Relaxed structures from a DFT study of CH2CHCHCHCCH adsorbed on Al-terminated θ-CuAl2(001)

They can include metastable forms and reference structures, such as a clean host or a free molecule. Learned potentials proposed many of the starting structures, and made any amorphous part.

A slab (Al64C6Cu24H6), relaxed in rev-vdW-DF2 with the first 48 atoms held:
100
Lattice="12.0884 0 0 0 12.0884 0 0 0 25" pbc="T T F"
Al 3.979 0.957 6
Al 10.023 0.957 6
Al 0.957 2.065 6
Al 7.001 2.065 6
Al 5.088 3.979 6
Al 11.132 3.979 6
Al 2.065 5.088 6
Al 8.11 5.088 6
Al 3.979 7.001 6
Al 10.023 7.001 6
Al 0.957 8.11 6
Al 7.001 8.11 6
Al 5.088 10.023 6
Al 11.132 10.023 6
Al 2.065 11.132 6
Al 8.11 11.132 6
Cu 0 0 7.218
Cu 6.044 0 7.218
Cu 3.022 3.022 7.218
Cu 9.066 3.022 7.218
Cu 0 6.044 7.218
Cu 6.044 6.044 7.218
Cu 3.022 9.066 7.218
Cu 9.066 9.066 7.218
Al 2.065 0.957 8.435
Al 8.11 0.957 8.435
Al 5.088 2.065 8.435
Al 11.132 2.065 8.435
Al 0.957 3.979 8.435
Al 7.001 3.979 8.435
Al 3.979 5.088 8.435
Al 10.023 5.088 8.435
Al 2.065 7.001 8.435
Al 8.11 7.001 8.435
Al 5.088 8.11 8.435
Al 11.132 8.11 8.435
Al 0.957 10.023 8.435
Al 7.001 10.023 8.435
Al 3.979 11.132 8.435
Al 10.023 11.132 8.435
Cu 0 0 9.653
Cu 6.044 0 9.653
Cu 3.022 3.022 9.653
Cu 9.066 3.022 9.653
Cu 0 6.044 9.653
Cu 6.044 6.044 9.653
Cu 3.022 9.066 9.653
Cu 9.066 9.066 9.653
Al 3.949 0.926 10.78
Al 10.004 0.957 10.806
Al 0.941 2.072 10.824
Al 5.122 3.968 10.808
Al 11.14 3.951 10.799
Al 2.062 5.101 10.823
Al 3.968 6.992 10.819
Al 9.989 7.005 10.824
Al 0.948 8.131 10.807
Al 7.024 8.098 10.817
Al 5.133 10.007 10.827
Al 11.13 10.043 10.848
Al 2.066 11.138 10.814
Al 8.127 11.151 10.808
Al 7.032 2.061 10.89
Al 8.097 5.101 10.858
Cu 6.08 0.022 12.134
Cu 12.08 0.009 12.124
Cu 3.014 3.038 12.127
Cu 9.034 3.023 12.107
Cu 6.036 6.033 12.131
Cu 12.064 6.051 12.128
Cu 3.055 9.077 12.116
Cu 9.099 9.077 12.136
Al 5.142 2.159 12.918
Al 9.968 5.158 13.01
Al 2.091 0.933 13.098
Al 0.866 3.911 13.094
Al 3.875 5.185 13.06
Al 2.042 7.039 13.137
Al 5.145 8.167 13.091
Al 11.252 8.221 13.054
Al 7.029 10.043 13.129
Al 1.01 10.057 13.145
Al 3.966 11.18 13.089
Al 9.9 11.282 13.077
Al 11.081 2.06 13.15
Al 7.051 4.104 13.296
Al 7.917 7.239 13.293
Al 8.074 1.062 13.412
C 8.846 5.986 14.555
C 5.99 2.651 14.778
C 8.226 4.719 14.809
H 5.072 2.1 15.091
C 7.206 1.853 15.246
H 5.883 3.609 15.322
H 9.547 6.371 15.322
H 6.931 0.897 15.715
C 8.647 3.853 15.848
C 8.249 2.528 15.962
H 9.437 4.199 16.53
H 8.823 1.903 16.657

A slab (Al64C6Cu24H6), relaxed in rev-vdW-DF2 with the first 48 atoms held:
100
Lattice="12.0884 0 0 0 12.0884 0 0 0 25" pbc="T T F"
Al 3.979 0.957 6
Al 10.023 0.957 6
Al 0.957 2.065 6
Al 7.001 2.065 6
Al 5.088 3.979 6
Al 11.132 3.979 6
Al 2.065 5.088 6
Al 8.11 5.088 6
Al 3.979 7.001 6
Al 10.023 7.001 6
Al 0.957 8.11 6
Al 7.001 8.11 6
Al 5.088 10.023 6
Al 11.132 10.023 6
Al 2.065 11.132 6
Al 8.11 11.132 6
Cu 0 0 7.218
Cu 6.044 0 7.218
Cu 3.022 3.022 7.218
Cu 9.066 3.022 7.218
Cu 0 6.044 7.218
Cu 6.044 6.044 7.218
Cu 3.022 9.066 7.218
Cu 9.066 9.066 7.218
Al 2.065 0.957 8.435
Al 8.11 0.957 8.435
Al 5.088 2.065 8.435
Al 11.132 2.065 8.435
Al 0.957 3.979 8.435
Al 7.001 3.979 8.435
Al 3.979 5.088 8.435
Al 10.023 5.088 8.435
Al 2.065 7.001 8.435
Al 8.11 7.001 8.435
Al 5.088 8.11 8.435
Al 11.132 8.11 8.435
Al 0.957 10.023 8.435
Al 7.001 10.023 8.435
Al 3.979 11.132 8.435
Al 10.023 11.132 8.435
Cu 0 0 9.653
Cu 6.044 0 9.653
Cu 3.022 3.022 9.653
Cu 9.066 3.022 9.653
Cu 0 6.044 9.653
Cu 6.044 6.044 9.653
Cu 3.022 9.066 9.653
Cu 9.066 9.066 9.653
Al 10.02 0.925 10.805
Al 0.994 2.021 10.846
Al 6.973 2.099 10.824
Al 11.166 3.936 10.816
Al 5.058 4.027 10.846
Al 2.089 5.082 10.82
Al 8.125 5.128 10.805
Al 0.943 8.137 10.796
Al 6.987 8.125 10.789
Al 5.092 10.012 10.778
Al 11.143 10.013 10.809
Al 8.108 11.126 10.839
Al 3.951 0.93 10.889
Al 3.981 6.989 10.878
Al 10.037 7.02 10.859
Al 2.083 11.122 10.93
Cu 3.025 9.052 12.001
Cu 6.042 0.007 12.143
Cu 9.078 3.021 12.112
Cu 12.08 6.022 12.13
Cu 6.001 6.112 12.146
Cu 9.062 9.066 12.143
Cu 3.037 3.035 12.164
Cu 0.046 12.015 12.154
Al 6.898 9.854 13.049
Al 8.184 0.909 13.084
Al 11.126 1.999 13.122
Al 5.216 2.179 13.069
Al 0.875 3.875 13.067
Al 7.052 4.056 13.128
Al 9.953 5.135 13.084
Al 2.041 6.98 13.063
Al 8.099 6.997 13.13
Al 11.269 8.252 13.07
Al 10.032 11.13 13.135
Al 2.018 0.989 13.245
Al 4.312 10.772 13.291
Al 4.149 4.952 13.364
Al 4.942 8.046 13.409
Al 1.147 9.968 13.463
C 3.156 6.16 14.578
C 3.456 7.615 14.709
C 2.773 0.323 15.019
C 3.385 10.988 15.063
H 3.544 1.067 15.293
H 2.457 5.732 15.323
C 2.541 8.482 15.342
C 2.315 9.926 15.263
H 1.963 0.427 15.772
H 1.729 7.97 15.891
H 4.138 10.918 15.875
H 1.588 10.237 16.037

A slab (Al64C6Cu24H6), relaxed in rev-vdW-DF2 with the first 48 atoms held:
100
Lattice="12.0884 0 0 0 12.0884 0 0 0 25" pbc="T T F"
Al 3.979 0.957 6
Al 10.023 0.957 6
Al 0.957 2.065 6
Al 7.001 2.065 6
Al 5.088 3.979 6
Al 11.132 3.979 6
Al 2.065 5.088 6
Al 8.11 5.088 6
Al 3.979 7.001 6
Al 10.023 7.001 6
Al 0.957 8.11 6
Al 7.001 8.11 6
Al 5.088 10.023 6
Al 11.132 10.023 6
Al 2.065 11.132 6
Al 8.11 11.132 6
Cu 0 0 7.218
Cu 6.044 0 7.218
Cu 3.022 3.022 7.218
Cu 9.066 3.022 7.218
Cu 0 6.044 7.218
Cu 6.044 6.044 7.218
Cu 3.022 9.066 7.218
Cu 9.066 9.066 7.218
Al 2.065 0.957 8.435
Al 8.11 0.957 8.435
Al 5.088 2.065 8.435
Al 11.132 2.065 8.435
Al 0.957 3.979 8.435
Al 7.001 3.979 8.435
Al 3.979 5.088 8.435
Al 10.023 5.088 8.435
Al 2.065 7.001 8.435
Al 8.11 7.001 8.435
Al 5.088 8.11 8.435
Al 11.132 8.11 8.435
Al 0.957 10.023 8.435
Al 7.001 10.023 8.435
Al 3.979 11.132 8.435
Al 10.023 11.132 8.435
Cu 0 0 9.653
Cu 6.044 0 9.653
Cu 3.022 3.022 9.653
Cu 9.066 3.022 9.653
Cu 0 6.044 9.653
Cu 6.044 6.044 9.653
Cu 3.022 9.066 9.653
Cu 9.066 9.066 9.653
Al 2.094 5.127 10.736
Al 9.977 0.908 10.752
Al 3.949 0.968 10.778
Al 6.992 2.079 10.82
Al 5.094 3.98 10.846
Al 8.143 5.083 10.793
Al 3.973 7.028 10.78
Al 10.024 6.987 10.79
Al 0.974 8.108 10.843
Al 6.983 8.112 10.846
Al 11.142 9.979 10.787
Al 2.053 11.138 10.784
Al 8.075 11.108 10.839
Al 0.977 2.058 10.889
Al 11.178 3.968 10.886
Al 5.05 10.027 10.894
Cu 3.008 3.057 12.136
Cu 6.089 6.045 12.133
Cu 0.029 6.09 12.061
Cu 9.046 9.031 12.145
Cu 0.01 12.047 12.083
Cu 9.132 3.037 12.158
Cu 2.978 9.118 12.186
Cu 5.973 12.075 12.161
Al 3.909 5.331 13.006
Al 8.302 6.784 13.045
Al 8.124 0.912 13.094
Al 11.1 1.95 13.065
Al 5.119 2.119 13.104
Al 7.011 3.943 13.121
Al 0.787 9.937 13.078
Al 6.907 9.939 13.118
Al 9.994 11.135 13.09
Al 3.583 11.509 13.072
Al 11.037 7.984 13.23
Al 5.035 8.085 13.166
Al 1.376 4.473 13.284
Al 10.26 4.984 13.385
Al 1.708 1.367 13.55
Al 1.885 7.24 13.488
C 0.264 2.33 14.677
C 0.205 3.77 14.721
C 11.246 4.501 15.363
H 11.835 1.792 15.5
C 1.416 6.941 15.485
C 11.156 5.918 15.727
H 1.873 5.958 15.69
C 12.068 6.951 15.764
H 10.497 3.89 15.899
H 10.158 6.183 16.095
H 1.946 7.716 16.06
H 11.661 7.899 16.135

A slab (Al64C6Cu24H6), relaxed in rev-vdW-DF2 with the first 48 atoms held:
100
Lattice="12.0884 0 0 0 12.0884 0 0 0 25" pbc="T T F"
Al 3.979 0.957 6
Al 10.023 0.957 6
Al 0.957 2.065 6
Al 7.001 2.065 6
Al 5.088 3.979 6
Al 11.132 3.979 6
Al 2.065 5.088 6
Al 8.11 5.088 6
Al 3.979 7.001 6
Al 10.023 7.001 6
Al 0.957 8.11 6
Al 7.001 8.11 6
Al 5.088 10.023 6
Al 11.132 10.023 6
Al 2.065 11.132 6
Al 8.11 11.132 6
Cu 0 0 7.218
Cu 6.044 0 7.218
Cu 3.022 3.022 7.218
Cu 9.066 3.022 7.218
Cu 0 6.044 7.218
Cu 6.044 6.044 7.218
Cu 3.022 9.066 7.218
Cu 9.066 9.066 7.218
Al 2.065 0.957 8.435
Al 8.11 0.957 8.435
Al 5.088 2.065 8.435
Al 11.132 2.065 8.435
Al 0.957 3.979 8.435
Al 7.001 3.979 8.435
Al 3.979 5.088 8.435
Al 10.023 5.088 8.435
Al 2.065 7.001 8.435
Al 8.11 7.001 8.435
Al 5.088 8.11 8.435
Al 11.132 8.11 8.435
Al 0.957 10.023 8.435
Al 7.001 10.023 8.435
Al 3.979 11.132 8.435
Al 10.023 11.132 8.435
Cu 0 0 9.653
Cu 6.044 0 9.653
Cu 3.022 3.022 9.653
Cu 9.066 3.022 9.653
Cu 0 6.044 9.653
Cu 6.044 6.044 9.653
Cu 3.022 9.066 9.653
Cu 9.066 9.066 9.653
Al 3.941 0.947 10.825
Al 0.955 2.084 10.783
Al 6.985 2.082 10.795
Al 5.082 3.985 10.829
Al 11.168 3.978 10.783
Al 8.143 5.114 10.814
Al 3.935 6.972 10.783
Al 10.045 7.017 10.819
Al 6.991 8.115 10.819
Al 5.086 9.995 10.817
Al 11.16 10.001 10.839
Al 2.04 11.129 10.81
Al 8.112 11.149 10.821
Al 10.026 0.975 10.851
Al 2.037 5.078 10.895
Al 0.964 8.099 10.909
Cu 12.054 0.011 12.135
Cu 9.105 3.036 12.123
Cu 0.025 6.04 12.115
Cu 6.07 6.034 12.119
Cu 3.002 9.064 12.099
Cu 9.073 9.084 12.139
Cu 6.006 12.062 12.124
Cu 3.018 3.051 12.157
Al 11.36 2.292 13.026
Al 2.031 0.988 13.134
Al 8.047 1.004 13.134
Al 5.13 2.09 13.09
Al 6.999 3.934 13.088
Al 10.05 5.112 13.107
Al 3.924 5.235 13.054
Al 8.165 6.964 13.1
Al 5.022 8.054 13.145
Al 6.893 9.921 13.077
Al 3.884 11.174 13.087
Al 9.891 11.253 13.062
Al 11.055 8.048 13.214
Al 1.029 10.146 13.215
Al 2.037 7.062 13.354
Al 1.172 4.196 13.536
C 0.187 8.913 14.571
C 1.176 7.887 14.948
H 11.761 9.438 15.399
C 1.257 4.603 15.534
H 0.346 5.212 15.68
H 1.094 3.608 15.985
C 2.436 5.249 16.143
C 1.657 7.638 16.202
H 3.255 4.572 16.419
C 2.578 6.556 16.509
H 1.399 8.32 17.03
H 3.443 6.803 17.139
